Relaxed structures: amorphous Hf62Mg23Zr15 oxide

A learned potential made each cell by melting and quenching, and DFT then relaxed it at 0 K.

A cell of the glass, with its volume free (Hf22Mg8O62Zr5), relaxed in r2SCAN+rVV10:
97
Lattice="10.5121 0 0 0 10.5121 0 0 0 10.5121" pbc="T T T"
Hf 5.455 7.892 0.24
Hf 2.093 8.254 0.179
Hf 6.268 0.531 0.367
O 8.542 5.921 0.444
Zr 9.638 10.134 0.426
O 8.177 1.02 0.698
O 4.537 9.731 0.732
Mg 4.303 2.939 0.849
O 0.281 1.325 0.912
O 3.615 7.139 0.926
O 10.47 8.26 0.88
O 0.329 3.934 0.953
O 7.134 9.089 0.979
O 2.717 1.682 1.163
O 3.102 4.536 1.243
O 8.268 3.487 1.254
O 5.649 4.242 1.596
O 5.3 1.458 1.919
O 5.919 7.051 2.004
O 2.115 9.209 2.114
Hf 9.413 5.039 2.186
Zr 3.662 0.208 2.357
Hf 4.303 5.741 2.428
O 0.653 6.253 2.356
Zr 1.111 2.421 2.508
Mg 6.632 3.057 2.801
Hf 0.58 8.115 2.941
Zr 7.382 8.325 2.884
O 9.47 9.343 2.954
O 8.492 6.647 3.121
O 10.078 1.526 3.572
O 0.215 4.046 3.578
O 8.064 4.17 3.671
O 2.95 4.273 3.732
O 2.352 1.261 3.754
O 3.363 7.001 3.81
O 4.668 10.046 3.963
O 7.331 10.076 3.99
O 5.512 5.056 4.166
Mg 1.643 5.645 4.225
O 5.501 2.296 4.329
O 6.173 7.619 4.409
Hf 9.219 10.511 4.69
Hf 7.323 5.887 4.79
O 0.709 7.369 4.758
Hf 9.471 3.128 4.92
Hf 4.27 3.679 5.027
Hf 4.368 8.264 5.039
Hf 6.135 0.621 5.207
O 8.099 1.651 5.284
O 8.543 7.562 5.521
O 0.425 10.088 5.66
Hf 2.027 0.856 5.792
O 0.525 2.486 5.944
O 8.939 4.838 5.961
O 3.338 9.89 6.234
O 5.844 9.401 6.339
Zr 10.151 6.676 6.361
O 3.225 2.4 6.461
O 1.307 5.43 6.47
O 6.642 6.146 6.688
O 4.471 4.409 6.838
O 3.99 7.341 6.763
O 8.599 10.029 6.784
O 6.061 1.576 7.035
Mg 7.328 8.17 7.029
Mg 1.553 3.598 7.153
Mg 7.898 4.843 7.632
Mg 2.282 7.002 7.725
O 0.548 8.014 7.659
O 1.385 0.778 7.751
Hf 10.397 9.934 7.813
Mg 7.669 0.795 8.003
Hf 4.566 9.57 7.985
Hf 4.805 2.708 8.134
Hf 5.071 6.02 8.054
O 8.917 6.452 8.092
O 6.171 4.252 8.457
O 5.819 7.97 8.633
O 3.822 0.807 8.798
O 3.185 5.608 8.782
O 9.465 0.952 9.036
O 6.27 10.382 9.023
O 0.909 3.131 9.116
O 8.485 3.729 9.1
O 3.189 8.476 9.053
O 9.105 8.965 9.316
O 3.324 3.12 9.528
Hf 2.043 1.357 9.591
Hf 9.649 7.078 9.796
O 1.096 6.538 9.9
O 1.106 9.978 9.904
O 5.894 2.434 10.055
O 5.749 5.997 10.063
Hf 2.03 4.674 10.151
Hf 9.549 2.655 10.327
Hf 6.879 4.367 10.429

A cell of the glass, with its volume free (Hf22Mg8O64Zr6), relaxed in r2SCAN+rVV10:
100
Lattice="10.6962 0 0 0 10.6962 0 0 0 10.6962" pbc="T T T"
O 2.902 1.734 0.136
O 2.637 4.736 0.094
O 0.87 8.157 0.1
Hf 3.728 10.641 0.153
O 7.685 0.448 0.382
O 6.848 8.1 0.408
O 9.939 2.61 0.531
O 4.029 7.387 0.457
Hf 9.728 0.504 0.873
O 6.094 5.447 1.024
O 8.99 6.378 1.042
O 5.921 2.248 1.141
O 5.085 9.912 1.559
O 2.5 9.974 1.663
O 8.016 4.033 1.829
O 1.865 6.588 1.811
Hf 5.532 7.271 1.812
Hf 8.679 8.25 1.821
Hf 2.771 4.85 2.095
Mg 6.641 0.55 2.228
Hf 1.164 8.436 2.243
O 10.235 9.709 2.216
O 8.585 1.451 2.461
Hf 9.732 3.126 2.536
O 0.314 1.321 2.616
Zr 5.901 3.733 2.612
O 3.767 3.104 2.654
O 1.136 3.842 2.712
Mg 8.23 5.679 2.871
O 7.269 7.334 2.937
O 4.482 5.642 2.953
O 7.888 9.77 3.024
Hf 2.101 2.003 3.165
O 10.186 7.428 3.279
Hf 3.969 9.748 3.259
O 4.975 8.046 3.662
O 2.26 8.65 3.836
O 5.569 0.033 4.001
Zr 9.293 0.256 4.002
O 6.749 2.579 4.062
O 9.442 4.696 4.055
O 6.738 5.063 4.071
O 2.94 0.5 4.193
Mg 6.735 9.166 4.506
O 9.555 2.3 4.795
Zr 10.451 6.272 5.013
Hf 5.336 6.41 4.951
O 1.732 2.382 5.085
O 10.411 10.031 5.381
Mg 6.133 1.189 5.55
Hf 7.802 3.756 5.455
Mg 1.387 9.097 5.51
O 7.892 10.65 5.573
O 4.008 5.167 5.79
O 6.668 7.727 5.82
O 4.476 2.546 5.882
O 1.222 7.259 5.907
Hf 3.189 1.103 6.158
O 0.846 4.836 6.249
O 3.968 7.654 6.224
Hf 0.211 2.864 6.285
O 9.134 6.488 6.412
O 6.541 5.234 6.487
O 4.885 0.011 6.707
O 6.801 2.668 6.78
O 2.411 10.008 6.799
Zr 2.615 6.166 6.943
O 9.223 3.736 7.069
Hf 9.196 10.321 7.127
Zr 5.108 3.854 7.215
O 10.391 1.253 7.403
Hf 7.39 6.876 7.523
Hf 4.124 9.108 7.628
O 2.295 1.774 7.85
Mg 10.293 5.216 7.919
O 0.09 9.259 7.996
O 3.242 4.528 8.089
O 8.361 8.688 8.161
Mg 1.363 0.008 8.455
O 5.905 8.371 8.489
O 8.088 0.664 8.608
O 3.411 7.148 8.647
O 0.908 6.474 8.75
O 0.55 3.53 8.782
O 6.429 5.722 9.001
O 8.932 6.245 9.026
Hf 9.686 2.319 9.141
O 4.865 2.839 9.063
Hf 10.167 7.946 9.293
O 2.979 9.748 9.289
Hf 2.621 3.103 9.354
Mg 5.14 6.968 9.612
O 5.502 0.097 9.704
O 7.923 3.321 9.678
Hf 7.213 9.592 9.699
O 0.051 0.688 9.871
Hf 6.443 1.91 9.948
Hf 2.247 6.75 10.307
Zr 7.776 5.209 10.553
O 9.134 9.17 10.644

A cell of the glass, with its volume free (Hf23Mg9O65Zr5), relaxed in r2SCAN+rVV10:
102
Lattice="10.8472 0 0 0 10.8472 0 0 0 10.8472" pbc="T T T"
O 7.96 8.331 0.032
Hf 5.089 0.365 0.067
O 7.167 0.587 0.052
O 10.248 7.251 0.199
O 3.671 4.465 0.301
O 0.821 4.228 0.415
O 9.536 10.402 0.547
O 1.171 1.42 0.623
O 4.818 6.877 0.621
Mg 2.745 2.812 0.786
Hf 2.869 6.219 0.97
O 5.45 9.461 0.962
O 4.418 1.851 1.096
O 9.322 2.491 1.115
Hf 1.742 10.174 1.177
Hf 10.373 5.517 1.398
O 2.739 8.338 1.493
Zr 9.322 8.591 1.595
Hf 8.338 0.806 1.826
O 6.384 4.91 1.829
Mg 5.829 2.936 1.946
O 1.272 6.225 2.11
O 0.302 9.186 2.233
Hf 4.622 8.268 2.439
Hf 0.189 2.576 2.455
O 2.125 3.186 2.539
O 8.017 9.787 2.679
O 9.557 6.897 2.78
O 2.361 0.106 2.873
O 6.882 1.578 2.976
O 4.17 6.265 3.017
O 9.939 0.969 3.138
O 10.303 4.339 3.073
Mg 1.419 7.883 3.127
O 6.364 7.632 3.454
O 5.047 9.916 3.625
Zr 6.082 5.541 3.652
O 5.142 3.526 3.782
O 3.148 8.378 4.052
Hf 2.921 2.951 4.32
Hf 6.874 9.465 4.317
O 0.806 2.261 4.54
O 8.009 5.588 4.63
Hf 10.058 5.984 4.579
Hf 3.184 10.296 4.599
O 3.972 1.328 4.766
Mg 3.141 6.582 4.807
O 1.13 6.756 4.761
Hf 6.049 2.052 4.947
Hf 10.434 0.24 4.978
O 3.247 4.721 5.061
O 1.15 9.906 5.226
O 8.846 9.872 5.253
O 6.307 0.155 5.598
O 7.701 2.863 5.566
O 9.859 7.553 5.901
O 10.109 4.486 6.04
Mg 0.881 8.13 6.15
O 6.544 8.455 6.181
O 6.023 5.241 6.32
O 2.458 2.826 6.453
Hf 7.978 4.548 6.495
Hf 0.466 2.939 6.579
O 4.033 6.695 6.595
O 10.472 1.178 6.695
O 5.06 2.724 6.719
O 3.742 10.29 6.705
Hf 4.024 4.486 6.905
Hf 8.532 8.605 6.949
Mg 3.623 1.424 7.171
Zr 5.881 10.16 7.433
O 7.97 6.649 7.537
Hf 5.839 6.887 7.678
O 7.879 10.615 7.701
O 2.222 5.01 7.84
O 1.734 8.353 7.886
Mg 3.027 6.858 8.312
O 2.129 0.876 8.396
O 8.247 3.915 8.359
O 10.471 6.207 8.647
O 0.386 3.013 8.666
O 4.702 5.37 8.706
O 4.443 8.351 8.68
O 9.539 8.688 8.727
O 6.84 8.78 8.718
Hf 2.882 9.844 8.688
O 4.918 0.419 8.85
Zr 0.901 4.912 9.294
O 9.304 1.237 9.416
Mg 0.486 7.998 9.435
Zr 0.464 1.061 9.567
Hf 8.707 6.718 9.594
O 6.693 6.38 9.673
Hf 8.333 10.166 9.677
O 0.971 9.902 9.933
O 2.017 6.633 10.048
Hf 8.401 3.038 10.099
Mg 5.927 8.139 10.424
O 3.277 10.361 10.648
O 6.526 3.264 10.675
O 9 4.97 10.727
Hf 5.547 5.052 10.658

A cell of the glass, with its volume free (Hf22Mg8O64Zr6), relaxed in r2SCAN+rVV10:
100
Lattice="10.5638 0 0 0 10.5638 0 0 0 10.5638" pbc="T T T"
O 9.256 4.393 0.025
Hf 5.213 0.035 0.201
O 1.407 4.46 0.378
Hf 7.223 5.303 0.421
O 0.816 2.067 0.507
O 6.678 9.137 0.839
O 3.363 1.143 0.858
O 9.48 9.306 0.891
Zr 10.485 5.696 1.122
O 8.579 6.701 1.177
Hf 2.618 2.959 1.34
Hf 9.93 0.763 1.378
O 5.722 6.19 1.431
Hf 2.326 10.025 1.352
Hf 3.962 7.362 1.589
O 6.884 3.857 1.797
O 4.256 9.5 1.774
O 5.941 0.897 2.08
Hf 8.115 8.55 2.184
O 2.047 8.187 2.289
O 9.321 2.481 2.408
O 3.368 5.65 2.406
O 0.922 0.233 2.59
O 8.448 0.127 2.798
Hf 7.307 2.139 2.885
O 4.07 3.312 2.881
O 1.462 3.31 3.053
Hf 5.506 4.968 3.059
O 0.578 5.826 3.067
O 4.78 7.853 3.382
O 9.502 7.935 3.543
Hf 5.144 9.912 3.513
O 3.577 0.653 3.691
O 6.975 6.201 3.811
O 7.013 8.953 3.948
Hf 0.9 7.788 3.992
Hf 2.43 4.962 4.068
Zr 10.347 2.978 4.225
Mg 1.822 0.35 4.305
O 6.296 3.342 4.29
O 6.111 0.886 4.64
Hf 4.505 2.229 4.574
Mg 8.767 6.31 4.598
O 4.585 5.684 4.743
O 8.518 1.88 4.833
O 8.994 4.348 4.845
Hf 7.971 10.493 4.951
O 2.189 6.678 5.066
Hf 5.791 7.355 5.086
O 1.516 9.279 5.229
O 0.872 1.603 5.413
O 3.35 3.678 5.421
O 4.935 9.236 5.505
O 0.956 4.145 5.577
O 10.283 6.97 5.926
O 9.587 9.902 5.869
O 7.641 7.229 6.182
O 3.689 1.366 6.312
Zr 7.725 3.354 6.278
Mg 4.232 5.193 6.608
Mg 0.614 0.014 6.71
Mg 2.124 7.98 6.677
Hf 2.032 2.776 6.816
O 6.137 4.499 6.762
Mg 10.479 5.212 6.815
O 7.192 10.206 6.807
Hf 9.18 8.293 6.998
O 5.286 6.918 7.105
Hf 5.047 10.54 7.095
O 6.294 1.91 7.411
O 8.655 4.808 7.365
O 3.419 9.269 7.627
O 8.976 2.257 7.749
O 0.57 8.795 7.843
Hf 7.062 5.969 7.859
O 2.836 6.482 7.869
O 3.566 3.841 7.96
O 1.31 1.329 8.064
O 0.947 4.107 8.24
Hf 7.805 0.872 8.576
O 8.763 7.224 8.723
Zr 4.339 7.789 8.816
O 8.805 9.663 8.79
O 5.833 9.572 8.888
Mg 2.519 0.011 8.96
O 4.226 1.011 8.951
Zr 5.182 2.855 8.979
O 6.616 4.348 9.33
Hf 2.582 5.061 9.368
O 6.286 6.88 9.532
Zr 10.296 2.921 9.565
Mg 7.348 8.504 9.657
Hf 10.403 8.615 9.739
O 6.473 1.526 10.025
O 9.092 1.37 10.184
O 3.537 9.136 10.236
O 3.639 6.518 10.286
O 0.678 6.921 10.349
O 1.1 10.054 10.339
O 3.835 3.705 10.437

A cell of the glass, with its volume free (Hf22Mg8O62Zr5), relaxed in r2SCAN+rVV10:
97
Lattice="10.3906 0 0 0 10.3906 0 0 0 10.3906" pbc="T T T"
Hf 5.578 9.929 0.059
O 1.302 5.826 0.344
Hf 2.752 7.289 0.298
Mg 8.713 1.99 0.438
O 4.083 5.785 0.706
O 9.831 0.363 0.819
O 8.662 5.802 0.994
Hf 3.232 1.817 1.085
O 6.991 8.799 1.112
Zr 5.804 6.991 1.181
O 1.332 8.416 1.176
O 9.836 3.389 1.404
O 7.174 2.848 1.486
O 1.979 3.37 1.604
O 4.151 8.311 1.589
O 4.914 0.476 1.69
Hf 10.377 6.813 1.666
O 6.247 5.107 1.837
O 2.441 0.265 1.987
Mg 3.096 4.907 2.233
Hf 0.524 9.954 2.249
Hf 8.159 4.539 2.528
O 4.383 2.791 2.598
Hf 6.259 1.542 2.741
O 1.917 6.459 2.671
O 9.543 8.432 2.748
O 6.295 7.397 3.103
O 7.966 0.536 3.208
Hf 0.383 3.132 3.229
Hf 3.841 9.523 3.197
O 9.975 5.38 3.271
Zr 7.613 8.911 3.361
O 0.558 1.097 3.794
O 8.864 3.069 3.848
O 1.898 9.142 3.92
O 5.746 9.93 3.927
O 3.91 5.334 3.999
O 7.576 5.596 4.226
O 2.017 3.523 4.332
O 4.165 7.876 4.431
Hf 2.341 7.022 4.519
O 6 2.012 4.623
Hf 4.102 3.27 4.58
Hf 5.585 6.266 4.712
O 3.587 0.767 4.767
Mg 8.125 1.725 5.015
O 5.739 4.278 5.239
O 0.435 7.324 5.226
O 7.991 8.088 5.242
Hf 1.65 0.234 5.431
Zr 9.169 6.156 5.369
Hf 5.404 0.388 5.879
O 10.247 4.623 6.079
O 7.415 0.209 6.184
Mg 1.665 3.963 6.293
O 2.257 6.011 6.327
O 2.501 8.821 6.325
O 3.512 3.288 6.488
O 0.11 9.766 6.465
O 7.85 2.727 6.682
O 0.424 2.141 6.808
O 5.363 6.265 6.751
Hf 8.603 9.141 6.971
Hf 6.331 4.166 7.126
O 5.088 9.258 7.124
O 7.968 5.351 7.182
Hf 1.129 7.656 7.229
O 2.58 0.795 7.345
O 5.436 1.799 7.425
O 9.554 7.295 7.441
Hf 9.368 3.637 7.582
Mg 3.498 5.525 7.751
Mg 5.843 7.559 8.105
Mg 7.312 1.417 8.173
Hf 3.349 9.345 8.203
O 9.04 0.169 8.412
Hf 0.581 0.842 8.409
Hf 3.625 2.442 8.372
O 2.181 4.062 8.497
O 4.874 4.332 8.514
O 7.538 8.369 8.547
O 2.694 7.206 8.606
O 1.351 9.302 8.741
O 9.916 5.007 9.01
O 7.348 3.438 9.051
O 9.913 2.469 9.241
Hf 8.573 6.498 9.267
O 3.992 0.415 9.509
O 4.706 8.248 9.594
O 6.547 6.165 9.72
O 1.949 1.898 9.788
O 7.1 0.683 10.024
Zr 0.902 3.851 10.143
Mg 8.595 9.52 10.161
O 4.555 2.724 10.271
O 9.573 7.813 10.294
Zr 5.981 4.129 10.366

A cell of the glass, with its volume free (Hf22Mg8O62Zr5), relaxed in r2SCAN+rVV10:
97
Lattice="10.4824 0 0 0 10.4824 0 0 0 10.4824" pbc="T T T"
Mg 7.999 4.345 0.043
Zr 2.98 3.706 0.087
Hf 1.92 0.572 0.189
O 8.493 9.923 0.176
Hf 6.065 2.392 0.316
Hf 5.057 9.962 0.643
O 4.206 8.043 0.932
Mg 9.198 1.105 0.956
Hf 10.379 5.849 0.966
O 1.442 4.514 1.134
O 6.498 6.66 1.157
Hf 7.931 8.274 1.167
O 0.631 9.899 1.317
O 4.336 3.095 1.442
O 2.029 2.11 1.542
O 3.395 0.07 1.626
O 1.414 7.06 1.629
O 6.811 3.924 1.655
O 5.782 1.064 1.759
O 9.479 4.209 1.868
O 8.942 6.733 2.216
O 6.206 9.043 2.255
O 10.109 1.546 2.608
Mg 5.085 4.46 2.63
O 3.709 5.865 2.741
Hf 0.869 3.281 2.784
Hf 5.004 7.401 2.862
O 8.613 9.33 2.906
Hf 3.852 1.592 2.974
Hf 7.953 5.031 2.993
Hf 0.626 10.081 3.28
O 6.245 5.945 3.674
Hf 2.034 6.665 3.654
O 3.309 8.299 3.668
O 2.706 3.162 3.815
O 0.576 5.204 3.813
Mg 9.269 7.736 3.98
O 0.644 8.209 4.03
O 5.16 3.1 4.106
Hf 6.863 9.734 4.121
O 4.947 0.297 4.216
O 2.295 0.413 4.153
Mg 9.138 1.757 4.24
O 8.222 3.562 4.447
O 0.255 2.851 4.749
O 8.665 6.039 4.701
O 5.557 8.247 4.809
O 7.477 1.001 4.893
O 10.181 0.245 5.022
O 2.88 5.708 5.31
Hf 3.666 9.568 5.274
O 8.028 8.56 5.384
Hf 6.653 2.735 5.542
Hf 3.748 3.896 5.553
Zr 9.944 4.606 5.634
Zr 6.969 6.583 5.937
O 6.02 4.782 6.044
Hf 0.958 1.473 6.223
O 2.778 8.129 6.445
Mg 9.316 9.638 6.45
O 2.48 2.763 6.62
O 4.968 2.469 6.658
O 2.533 0.239 6.825
O 0.66 5.761 6.782
O 10.126 2.939 7.115
O 8.534 5.595 7.077
O 4.873 10.058 7.109
Hf 2.624 6.326 7.318
O 7.423 2.773 7.419
O 3.891 4.858 7.538
O 10.45 0.384 7.627
O 6.442 7.502 7.711
O 8.06 0.009 7.801
O 9.78 8.292 7.8
Mg 5.745 4.035 7.948
Zr 3.76 1.557 7.99
Mg 2.997 9.217 8.097
Hf 6.416 9.541 8.235
Hf 9.885 6.368 8.324
Zr 8.98 1.841 8.355
O 3.805 7.52 8.767
O 1.395 6.284 9.154
O 2.282 2.22 9.344
O 4.745 2.93 9.355
O 6.541 5.016 9.414
Hf 10.075 9.472 9.432
O 3.604 0.002 9.54
O 6.008 0.604 9.633
O 1.581 9.033 9.592
O 9.592 5.01 9.786
Hf 5.518 6.644 9.8
O 10.425 1.049 9.936
O 6.344 8.581 10.05
O 8.072 2.39 10.251
O 9.513 7.549 10.289
O 3.813 5.586 10.428
Hf 2.56 7.34 10.481
